Relaxed structures from a DFT study of interstitial H near the interface of amorphous HfO2 on amorphous InGaZn4O7

They can include metastable forms and reference structures, such as a clean host or a free molecule. Learned potentials proposed many of the starting structures, and made any amorphous part.

A periodic cell (Ga11HHf40In11O157Zn44, charge +1), relaxed in r2SCAN:
264
Lattice="11 0 0 0 11 0 0 0 26.5684" pbc="T T T"
O 4.39 8.625 0.136
O 10.952 7.113 0.549
O 2.937 6.504 0.662
In 1.43 2.523 0.856
O 6.785 8.959 0.878
O 9.731 9.479 0.873
Zn 0.158 10.779 1.046
Zn 7.339 7.088 1.092
Zn 6.16 1.646 1.21
O 6.131 5.528 1.317
Zn 2.841 8.397 1.443
O 1.284 4.49 1.477
O 1.872 10.004 1.495
O 5.176 10.967 1.527
H 4.882 3.317 1.569
In 8.023 10.45 1.619
O 10.843 1.567 2.032
Zn 4.399 6.084 1.965
Zn 3.341 0.111 2.146
Zn 10.16 7.894 2.177
O 7.801 1.4 2.37
O 2.621 1.907 2.492
O 5.298 3.184 2.455
Zn 5.53 9.128 2.464
O 8.863 4.103 2.675
Zn 6.906 4.383 2.67
Ga 9.297 2.35 2.801
O 8.41 7.231 2.76
O 4.211 7.823 2.889
Zn 1.455 5.186 3.217
O 3.467 5.399 3.606
O 7.043 9.919 3.562
Zn 0.972 1.836 3.719
O 0.098 6.512 3.651
In 3.676 3.222 3.836
O 10.235 9.174 3.903
O 3.969 10.641 4.015
In 9.016 5.707 4.12
Zn 5.792 0.222 4.339
O 9.956 1.877 4.531
O 1.665 3.547 4.456
Zn 8.21 8.705 4.496
O 7.023 4.879 4.566
Ga 3.595 7.041 4.627
O 2.176 8.366 4.565
Zn 10.146 10.935 4.738
Ga 0.39 7.966 4.76
O 5.063 2.114 4.978
O 1.253 0.305 5.088
Ga 2.729 10.043 5.16
Zn 6.416 3.373 5.536
O 8.25 7.18 5.662
O 5.04 7.396 5.708
Zn 1.019 4.728 5.931
O 10.021 4.968 5.857
Zn 9.575 3.069 6.127
Zn 6.503 6.152 6.091
O 8.88 10.367 6.097
O 2.389 6.114 6.235
O 6.008 10.872 6.339
Ga 1.174 1.375 6.635
O 0.08 7.938 6.566
Zn 4.681 1.323 6.726
O 7.779 2.425 6.729
Zn 5.357 9.004 6.738
Ga 7.69 0.503 6.926
O 0.465 3.025 6.933
O 5.342 4.518 6.87
O 3.297 9.504 6.871
In 9.45 6.591 7.331
O 2.858 1.149 7.356
Zn 10.217 9.579 7.382
Zn 3.705 5.327 7.483
Zn 1.987 7.692 7.541
O 0.058 0.349 7.685
O 7.613 5.541 7.964
O 6.345 8.368 8.334
In 6.561 3.682 8.442
Ga 2.671 10.486 8.448
O 5.228 2.032 8.47
O 7.693 0.287 8.737
Zn 0.648 3.907 8.73
O 10.686 5.589 8.721
O 9.397 8.402 8.746
O 3.479 6.928 8.831
O 1.428 9.139 8.793
O 2.612 4.175 8.871
Zn 3.321 2.383 9.19
Ga 0.232 0.953 9.43
Zn 4.636 8.379 9.444
Zn 5.745 0.57 9.613
In 6.742 6.488 9.606
O 4.195 10.274 9.577
O 2.043 0.808 9.796
O 10.674 2.624 9.814
In 7.709 9.368 9.797
O 5.346 4.918 10.016
In 10.953 8.968 10.313
Zn 8.272 1.375 10.424
O 7.367 3.14 10.407
In 3.287 5.538 10.443
O 10.1 10.903 10.373
Ga 10.289 5.941 10.458
O 6.055 8.025 10.848
O 8.437 6.143 10.87
O 4.081 2.118 11.018
O 0.56 7.131 11.048
O 6.903 0.011 11.086
Zn 5.576 3.376 11.367
In 3.33 0.01 11.514
O 8.946 8.889 11.494
Zn 8.421 4.293 11.635
O 10.422 4.578 11.717
Zn 10.772 2.652 11.774
O 1.585 9.82 11.898
O 2.293 4.612 12.067
O 3.716 6.919 12.076
Zn 2.072 7.982 12.164
Zn 9.417 10.651 12.242
O 9.085 1.622 12.288
Zn 2.752 2.686 12.39
Zn 8.307 7.408 12.543
Ga 5.17 7.972 12.573
O 4.711 9.763 12.572
Zn 6.38 10.803 12.937
O 1.024 1.844 12.965
Zn 0.566 5.47 13.064
O 5.144 4.035 13.159
O 3.718 0.968 13.442
O 6.552 7.044 13.407
O 8.183 4.126 13.558
Zn 3.485 5.141 13.605
Zn 1.047 10.892 13.682
O 6.543 1.637 13.775
O 1.394 7.139 13.762
Ga 8.274 2.294 13.86
O 9.557 6.683 13.87
O 10.214 9.995 13.869
Zn 6.483 5.106 13.973
Zn 10.75 8.144 14.319
O 7.168 9.607 14.273
O 2.958 3.231 14.39
O 10.938 4.29 14.627
Zn 4.079 10.287 14.587
Hf 4.809 2.256 14.673
O 4.523 8.229 14.705
O 2.185 9.747 14.865
Hf 1.143 2.716 14.982
O 9.318 1.545 15.177
Hf 9.284 5.277 15.332
O 3.114 5.778 15.426
Hf 2.583 7.735 15.404
Hf 8.748 10.346 15.365
Hf 6.513 7.863 15.517
O 0.985 0.88 15.599
O 7.267 5.912 15.604
O 4.764 0.705 16.01
O 5.118 3.788 16.031
O 0.648 7.958 16.144
O 8.472 8.363 16.106
O 8.204 3.778 16.229
O 7.537 0.48 16.541
O 10.251 10.017 16.618
O 1.845 3.331 16.81
Hf 1.314 10.291 16.854
O 5.379 6.577 17.008
O 5.876 9.115 17.003
Hf 3.398 4.655 17.108
O 9.816 6.036 17.119
Hf 8.738 2.082 17.217
O 2.905 8.786 17.175
Hf 6.606 4.73 17.367
Hf 10.1 8.044 17.452
Hf 5.845 0.08 17.656
O 1.951 0.702 18.082
O 10.258 3.524 18.064
Hf 4.469 7.935 18.179
O 10.156 1.041 18.297
O 7.252 2.876 18.33
O 2.974 6.235 18.316
Hf 0.918 2.31 18.511
O 4.893 4.276 18.495
O 0.341 9.391 18.634
O 7.689 5.839 18.752
O 8.758 8.666 18.918
O 7.494 0.289 19.007
O 4.733 9.886 18.968
O 5.098 1.495 19.212
O 2.319 3.799 19.23
Hf 9.578 5.114 19.181
O 0.281 6.833 19.317
Hf 9.361 10.611 19.559
O 5.62 7.404 19.821
Hf 4.189 3.231 20.079
Hf 1.845 5.676 20.079
Hf 7.21 1.986 20.305
Hf 7.656 7.648 20.255
O 8.649 3.637 20.387
Hf 1.069 8.777 20.364
O 0.637 1.992 20.518
O 2.746 7.572 20.623
O 2.4 10.312 20.578
Hf 4.363 10.969 20.563
O 10.951 4.666 20.737
O 8.982 1.119 20.851
O 8.987 6.394 20.939
O 10.875 10.342 21.046
O 5.898 3.408 21.115
O 3.341 1.671 21.188
O 3.585 5.013 21.192
O 8.34 9.512 21.291
O 6.169 0.516 21.445
Hf 10.02 2.738 21.56
Hf 4.683 7.354 21.659
Hf 1.595 0.725 21.847
O 4.731 9.423 21.878
O 6.718 7.939 22.133
O 10.956 7.988 22.06
O 1.405 5.94 22.318
Hf 10.226 5.887 22.463
O 7.861 2.519 22.689
O 5.723 5.867 22.673
Hf 6.64 9.988 22.656
Hf 9.905 9.859 22.844
O 10.849 1.148 22.957
O 1.742 3.254 22.962
Hf 6.536 4.053 22.967
O 1.615 9.744 23.017
Hf 2.961 4.683 23.138
O 10.305 3.935 23.202
O 8.267 5.464 23.443
O 3.564 7.3 23.363
Hf 1.537 7.721 23.453
O 8.282 10.855 23.578
O 4.623 3.482 23.665
O 2.395 1.005 23.801
O 8.842 8.246 23.771
Hf 7.113 7.068 24.08
O 5.722 0.665 24.319
Hf 0.536 2.481 24.489
O 10.971 6.716 24.479
O 6.081 8.913 24.479
Hf 7.775 1.502 24.615
O 10.773 9.671 24.748
Hf 4.051 1.896 24.893
Zn 9.132 4.145 24.895
O 2.473 5.671 24.866
O 7.164 3.558 24.98
Hf 1.836 10.443 25.011
O 9.544 2.103 25.116
O 5.599 6.161 25.267
O 2.141 8.423 25.283
Hf 3.891 7.175 25.469
O 2.381 2.923 25.612
Hf 9.851 8.083 25.634
O 10.973 4.112 25.746
O 3.659 0.034 25.797
O 8.191 6.974 25.904
Hf 5.56 10.175 26.045
O 0.805 0.886 26.054
Zn 5.917 4.456 26.19
O 7.269 0.456 26.388
Hf 1.089 5.644 26.396
O 5.041 2.702 26.503

A periodic cell (Ga11HHf40In11O157Zn44, charge -1), relaxed in r2SCAN:
264
Lattice="11 0 0 0 11 0 0 0 26.5684" pbc="T T T"
O 4.411 8.658 0.096
O 10.964 7.117 0.541
O 2.972 6.462 0.635
O 6.77 8.753 0.807
In 1.492 2.434 0.884
O 9.601 9.469 0.899
H 5.827 8.59 1.027
Zn 7.486 6.885 1.102
Zn 0.086 10.736 1.074
O 6.171 5.475 1.299
Zn 5.843 1.812 1.409
O 1.305 4.423 1.447
O 1.893 9.977 1.354
O 5.295 10.969 1.417
Zn 2.911 8.374 1.46
In 7.771 10.411 1.65
O 10.84 1.517 2.042
Zn 4.416 5.92 1.965
Zn 3.457 10.97 2.09
Zn 10.16 7.919 2.192
O 7.728 1.345 2.432
O 2.667 1.743 2.487
O 5.361 3.227 2.567
O 8.883 4.041 2.697
Zn 6.918 4.301 2.708
O 8.458 7.16 2.736
Ga 9.265 2.271 2.821
O 4.169 7.687 2.841
Zn 1.43 5.118 3.197
O 3.429 5.331 3.59
O 0.13 6.497 3.634
Zn 0.989 1.782 3.706
Zn 5.444 8.776 3.662
O 7.032 9.844 3.664
In 3.716 3.166 3.759
O 10.278 9.161 3.921
O 4.136 10.431 3.996
In 9.046 5.684 4.119
Zn 5.899 0.388 4.319
O 1.682 3.482 4.407
O 9.98 1.84 4.548
O 7.067 4.91 4.595
O 2.203 8.352 4.552
Ga 3.507 6.909 4.657
Zn 8.339 8.826 4.711
Ga 0.425 7.933 4.763
Zn 10.234 10.925 4.765
O 5.054 2.075 5.039
O 1.347 0.278 5.09
Ga 2.796 10.008 5.167
O 5.142 7.565 5.406
Zn 6.394 3.396 5.51
O 8.29 7.187 5.69
Zn 1.076 4.681 5.886
O 10.079 4.963 5.855
Zn 9.608 3.065 6.123
Zn 6.532 6.195 6.064
O 8.938 10.325 6.113
O 2.479 6.092 6.199
O 6.067 10.857 6.33
Ga 1.235 1.372 6.631
O 0.145 7.904 6.578
O 7.806 2.418 6.718
Zn 4.733 1.286 6.779
Zn 5.38 9.017 6.766
Ga 7.741 0.499 6.924
O 0.521 3.023 6.927
O 5.401 4.611 6.87
O 3.344 9.465 6.887
In 9.497 6.564 7.345
O 2.898 1.111 7.388
Zn 10.319 9.558 7.421
Zn 3.718 5.258 7.532
Zn 2.002 7.674 7.57
O 0.075 0.371 7.67
O 7.704 5.512 8.002
O 6.355 8.318 8.311
In 6.65 3.656 8.408
O 5.257 2.044 8.503
Ga 2.699 10.473 8.468
O 7.72 0.272 8.739
Zn 0.666 3.899 8.722
O 10.761 5.606 8.748
O 3.462 6.921 8.832
O 9.442 8.399 8.764
O 1.417 9.158 8.791
O 2.634 4.157 8.887
Zn 3.348 2.368 9.211
Ga 0.252 0.955 9.424
Zn 4.656 8.357 9.426
Zn 5.781 0.554 9.616
In 6.766 6.45 9.607
O 4.22 10.258 9.597
O 2.058 0.8 9.82
O 10.685 2.624 9.818
In 7.736 9.347 9.785
O 5.346 4.916 10.04
In 10.968 8.97 10.345
Zn 8.299 1.378 10.417
O 7.39 3.138 10.433
O 10.123 10.915 10.389
In 3.295 5.533 10.46
Ga 10.317 5.937 10.476
O 6.073 8.021 10.835
O 8.464 6.148 10.899
O 6.939 0.004 11.099
O 4.082 2.116 11.055
O 0.579 7.131 11.092
Zn 5.588 3.376 11.356
In 3.352 0.01 11.526
O 8.962 8.892 11.513
Zn 8.44 4.289 11.643
O 10.438 4.574 11.743
Zn 10.784 2.645 11.771
O 1.606 9.818 11.931
O 2.291 4.62 12.099
O 3.737 6.901 12.128
Zn 2.096 7.976 12.182
Zn 9.406 10.657 12.246
O 9.101 1.627 12.31
Zn 2.75 2.695 12.398
Zn 8.321 7.403 12.545
Ga 5.199 7.973 12.535
O 4.727 9.756 12.598
Zn 6.396 10.803 12.939
O 1.028 1.846 12.988
Zn 0.596 5.47 13.074
O 5.159 4.024 13.179
O 6.555 7.06 13.422
O 3.724 0.957 13.476
O 8.2 4.135 13.582
Zn 3.514 5.154 13.607
Zn 1.056 10.89 13.685
O 6.555 1.631 13.802
O 1.396 7.155 13.788
Ga 8.281 2.299 13.867
O 9.552 6.696 13.9
O 10.214 10.007 13.885
Zn 6.495 5.116 13.964
Zn 10.753 8.157 14.323
O 7.158 9.612 14.301
O 2.963 3.232 14.408
Zn 4.087 10.282 14.604
Hf 4.814 2.256 14.678
O 10.948 4.302 14.655
O 4.517 8.246 14.77
O 2.182 9.758 14.895
Hf 1.145 2.718 14.987
O 9.317 1.557 15.199
Hf 9.283 5.278 15.337
O 3.115 5.783 15.432
Hf 2.582 7.741 15.424
Hf 8.744 10.352 15.373
Hf 6.506 7.869 15.529
O 0.979 0.89 15.625
O 7.26 5.918 15.614
O 4.768 0.714 16.035
O 5.112 3.788 16.047
O 8.469 8.37 16.118
O 8.197 3.788 16.249
O 0.644 7.971 16.165
O 7.534 0.482 16.551
O 10.243 10.025 16.631
O 1.844 3.331 16.822
Hf 1.304 10.297 16.867
O 5.372 6.576 17.023
O 5.883 9.113 17.034
Hf 3.396 4.651 17.103
O 9.81 6.042 17.13
Hf 8.731 2.086 17.226
O 2.888 8.793 17.206
Hf 6.595 4.733 17.371
Hf 10.093 8.051 17.46
Hf 5.842 0.082 17.671
O 1.947 0.702 18.104
O 10.254 3.527 18.062
Hf 4.459 7.94 18.189
O 10.151 1.047 18.304
O 7.235 2.873 18.335
O 2.961 6.232 18.308
Hf 0.91 2.313 18.517
O 4.88 4.28 18.505
O 0.316 9.408 18.655
O 7.676 5.842 18.752
O 8.739 8.675 18.912
O 7.486 0.293 19.013
O 4.717 9.892 18.978
O 5.078 1.5 19.218
O 2.306 3.799 19.241
Hf 9.566 5.117 19.177
O 0.279 6.854 19.315
Hf 9.355 10.611 19.566
O 5.613 7.408 19.821
Hf 4.177 3.234 20.085
Hf 1.839 5.683 20.069
Hf 7.198 1.992 20.315
Hf 7.648 7.658 20.255
O 8.639 3.647 20.375
Hf 1.054 8.777 20.376
O 0.625 2.002 20.524
O 2.746 7.583 20.602
O 2.386 10.31 20.597
Hf 4.345 10.975 20.571
O 10.943 4.673 20.723
O 8.975 1.128 20.841
O 8.987 6.406 20.92
O 5.887 3.422 21.107
O 10.865 10.354 21.058
O 3.325 1.674 21.206
O 3.577 5.03 21.178
O 8.343 9.514 21.285
O 6.159 0.516 21.43
Hf 10 2.745 21.563
Hf 4.677 7.368 21.66
Hf 1.565 0.723 21.855
O 4.72 9.43 21.883
O 6.715 7.948 22.123
O 10.934 7.994 22.058
O 1.393 5.954 22.294
Hf 10.214 5.896 22.455
O 7.85 2.535 22.66
O 5.716 5.883 22.663
Hf 6.642 9.998 22.656
Hf 9.901 9.874 22.867
O 10.819 1.167 22.952
O 1.741 3.273 22.984
Hf 6.541 4.07 22.961
O 1.564 9.741 23.035
Hf 2.95 4.714 23.126
O 10.289 3.949 23.19
O 8.256 5.492 23.398
O 3.548 7.281 23.353
Hf 1.518 7.718 23.464
O 8.28 10.905 23.532
O 4.611 3.509 23.621
O 2.323 0.994 23.805
O 8.804 8.296 23.804
Hf 7.093 7.074 24.087
O 5.697 0.641 24.239
Hf 0.513 2.489 24.503
O 10.94 6.741 24.453
O 6.067 8.916 24.452
Hf 7.753 1.503 24.646
Hf 4.01 1.931 24.825
O 2.433 5.686 24.846
O 10.749 9.683 24.782
Zn 9.113 4.179 24.894
O 7.168 3.583 24.956
O 9.523 2.119 25.108
Hf 1.806 10.438 25.053
O 5.589 6.144 25.262
O 2.146 8.419 25.276
Hf 3.89 7.169 25.472
O 2.358 2.922 25.612
O 10.945 4.146 25.711
Hf 9.828 8.091 25.66
O 3.638 0.075 25.764
O 8.225 6.884 25.869
Hf 5.53 10.279 25.952
O 0.765 0.888 26.064
Zn 5.891 4.396 26.24
O 7.327 0.31 26.279
O 5.079 2.616 26.349
Hf 1.092 5.623 26.412

A periodic cell (Ga11HHf40In11O157Zn44, charge -1), relaxed in r2SCAN:
264
Lattice="11 0 0 0 11 0 0 0 26.5684" pbc="T T T"
O 4.498 8.672 0.036
O 10.951 7.131 0.534
O 2.975 6.488 0.609
In 1.499 2.45 0.892
H 5.73 8.536 0.909
O 9.572 9.468 0.917
Zn 0.052 10.753 1.068
Zn 7.478 6.829 1.186
O 1.899 9.999 1.234
O 6.149 5.42 1.308
O 5.318 10.978 1.336
Zn 5.872 1.828 1.406
O 1.309 4.444 1.439
Zn 2.909 8.395 1.424
O 6.578 8.56 1.442
In 7.708 10.378 1.62
O 10.871 1.515 2.045
Zn 4.408 5.934 1.96
Zn 3.469 10.989 2.046
O 7.781 1.369 2.23
Zn 10.173 7.918 2.211
O 2.685 1.751 2.473
O 5.415 3.164 2.647
O 8.907 4.037 2.688
Zn 6.942 4.278 2.723
Ga 9.276 2.263 2.78
O 8.517 7.109 2.769
O 4.108 7.695 2.829
Zn 1.465 5.122 3.2
Zn 5.573 8.763 3.352
O 3.459 5.321 3.589
O 0.166 6.487 3.648
Zn 1 1.776 3.712
O 7.084 9.942 3.726
In 3.73 3.155 3.777
O 10.292 9.153 3.929
O 4.131 10.431 3.923
In 9.086 5.652 4.139
Zn 5.844 0.34 4.401
O 1.691 3.479 4.4
O 9.957 1.826 4.524
O 7.105 4.876 4.609
Ga 3.54 6.936 4.633
O 2.209 8.357 4.561
Zn 8.336 8.829 4.742
Ga 0.439 7.928 4.774
Zn 10.229 10.919 4.759
O 1.364 0.28 5.084
O 5.033 2.056 5.086
Ga 2.827 10.009 5.137
O 5.181 7.544 5.364
Zn 6.394 3.372 5.512
O 8.304 7.177 5.699
Zn 1.098 4.677 5.888
O 10.1 4.947 5.872
Zn 6.538 6.184 6.034
Zn 9.617 3.046 6.115
O 8.956 10.319 6.132
O 2.498 6.092 6.186
O 6.064 10.842 6.384
Ga 1.248 1.358 6.633
O 0.154 7.892 6.586
O 7.815 2.402 6.724
Zn 5.399 8.974 6.719
Zn 4.739 1.276 6.828
Ga 7.752 0.487 6.935
O 0.531 3.009 6.918
O 5.42 4.603 6.873
O 3.365 9.476 6.868
O 2.901 1.112 7.411
In 9.507 6.554 7.351
Zn 10.338 9.547 7.427
Zn 3.733 5.255 7.517
Zn 2.017 7.666 7.556
O 0.092 0.359 7.677
O 7.731 5.488 8.016
O 6.371 8.303 8.295
In 6.669 3.647 8.407
O 5.269 2.046 8.535
Ga 2.712 10.464 8.463
Zn 0.674 3.892 8.712
O 7.735 0.267 8.752
O 10.776 5.601 8.751
O 3.477 6.917 8.82
O 9.456 8.391 8.771
O 1.436 9.146 8.79
O 2.643 4.154 8.879
Zn 3.348 2.366 9.222
Ga 0.264 0.949 9.428
Zn 4.67 8.358 9.395
Zn 5.793 0.542 9.625
In 6.771 6.444 9.592
O 4.231 10.254 9.597
O 2.067 0.789 9.833
O 10.698 2.62 9.817
In 7.747 9.337 9.78
O 5.351 4.917 10.046
In 10.981 8.966 10.345
Zn 8.305 1.376 10.42
O 7.396 3.134 10.439
In 3.3 5.532 10.449
O 10.136 10.91 10.394
Ga 10.321 5.934 10.475
O 6.083 8.02 10.818
O 8.467 6.148 10.898
O 4.081 2.118 11.067
O 0.584 7.126 11.096
O 6.951 10.996 11.109
Zn 5.59 3.376 11.353
In 3.354 0.007 11.525
O 8.968 8.888 11.514
Zn 8.442 4.29 11.64
O 10.439 4.572 11.745
Zn 10.788 2.644 11.769
O 1.609 9.813 11.936
O 2.292 4.623 12.095
O 3.742 6.896 12.129
Zn 2.104 7.972 12.179
Zn 9.401 10.654 12.242
O 9.106 1.626 12.312
Zn 2.748 2.699 12.398
Zn 8.32 7.399 12.538
Ga 5.208 7.973 12.504
O 4.725 9.748 12.597
Zn 6.39 10.804 12.941
O 1.03 1.846 12.991
Zn 0.601 5.472 13.068
O 5.161 4.024 13.181
O 6.549 7.068 13.418
O 3.729 0.951 13.482
O 8.2 4.138 13.583
Zn 3.519 5.161 13.598
Zn 1.052 10.89 13.679
O 6.556 1.632 13.803
O 1.393 7.159 13.787
Ga 8.281 2.301 13.862
O 9.548 6.7 13.898
O 10.21 10.013 13.887
Zn 6.494 5.122 13.957
Zn 10.748 8.161 14.315
O 7.148 9.617 14.307
O 2.965 3.234 14.408
Zn 4.082 10.281 14.606
Hf 4.815 2.258 14.674
O 10.95 4.307 14.655
O 4.508 8.259 14.794
O 2.172 9.766 14.898
Hf 1.145 2.722 14.984
O 9.313 1.564 15.201
Hf 9.279 5.279 15.327
O 3.115 5.788 15.425
Hf 2.574 7.745 15.421
Hf 8.738 10.357 15.371
Hf 6.5 7.877 15.523
O 0.971 0.901 15.636
O 7.254 5.924 15.609
O 4.764 0.724 16.04
O 5.114 3.793 16.05
O 8.464 8.373 16.113
O 0.636 7.977 16.16
O 8.191 3.795 16.251
O 7.527 0.489 16.549
O 10.233 10.03 16.635
O 1.845 3.336 16.822
Hf 1.295 10.301 16.866
O 5.366 6.578 17.022
O 5.883 9.118 17.04
Hf 3.396 4.657 17.094
O 9.8 6.042 17.123
Hf 8.724 2.091 17.224
O 2.874 8.8 17.207
Hf 6.589 4.742 17.364
Hf 10.085 8.05 17.453
Hf 5.835 0.089 17.669
O 1.944 0.698 18.113
O 10.25 3.532 18.067
Hf 4.452 7.952 18.177
O 10.148 1.053 18.299
O 7.23 2.886 18.336
O 2.946 6.236 18.297
Hf 0.909 2.314 18.51
O 4.877 4.293 18.507
O 0.309 9.408 18.653
O 7.676 5.864 18.757
O 8.732 8.678 18.902
O 7.479 0.305 19.008
O 4.7 9.903 18.975
O 5.068 1.512 19.218
O 2.3 3.802 19.244
Hf 9.57 5.123 19.173
O 0.256 6.847 19.302
Hf 9.347 10.617 19.559
O 5.599 7.408 19.806
Hf 4.17 3.243 20.081
Hf 1.827 5.692 20.052
Hf 7.641 7.634 20.221
Hf 7.191 2.008 20.309
O 8.625 3.664 20.378
Hf 1.048 8.79 20.372
O 0.62 2.01 20.519
O 2.733 7.59 20.591
O 2.38 10.313 20.63
Hf 4.336 10.985 20.571
O 10.938 4.677 20.72
O 8.967 1.144 20.828
O 8.974 6.402 20.936
O 10.856 10.368 21.05
O 5.873 3.425 21.12
O 3.319 1.684 21.212
O 3.567 5.05 21.172
O 8.345 9.512 21.266
O 6.156 0.52 21.418
Hf 9.996 2.759 21.551
Hf 4.671 7.363 21.641
Hf 1.553 0.745 21.861
O 4.728 9.426 21.863
O 10.932 8.002 22.047
O 6.719 7.936 22.097
O 1.372 5.969 22.289
Hf 10.2 5.912 22.467
Hf 6.675 9.977 22.588
O 7.838 2.543 22.666
O 5.718 5.892 22.652
O 10.801 1.189 22.948
Hf 9.923 9.874 22.869
O 1.726 3.276 22.974
Hf 6.521 4.079 22.974
Hf 2.919 4.733 23.109
O 1.48 9.765 23.061
O 10.274 3.961 23.184
O 3.54 7.289 23.337
O 8.247 5.502 23.461
Hf 1.509 7.727 23.467
O 8.278 10.908 23.49
O 4.585 3.556 23.63
O 2.295 1.007 23.817
O 8.821 8.287 23.779
Hf 7.085 7.106 24.082
O 5.649 0.738 24.236
O 6.086 8.967 24.418
Hf 0.481 2.511 24.504
O 10.93 6.77 24.458
Hf 7.743 1.487 24.613
Hf 3.959 1.995 24.826
O 2.403 5.715 24.826
O 10.708 9.728 24.826
Zn 9.081 4.164 24.888
O 7.133 3.56 24.961
O 9.495 2.128 25.11
Hf 1.764 10.463 25.082
O 5.583 6.147 25.248
O 2.169 8.45 25.264
Hf 3.886 7.167 25.448
O 2.313 2.984 25.604
O 10.901 4.176 25.708
Hf 9.806 8.125 25.678
O 3.589 0.141 25.774
O 8.115 7.072 25.93
Hf 5.463 10.368 25.858
O 0.734 0.935 26.065
O 7.332 0.169 26.185
Zn 5.869 4.391 26.236
O 5.016 2.634 26.383
Hf 1.073 5.631 26.404
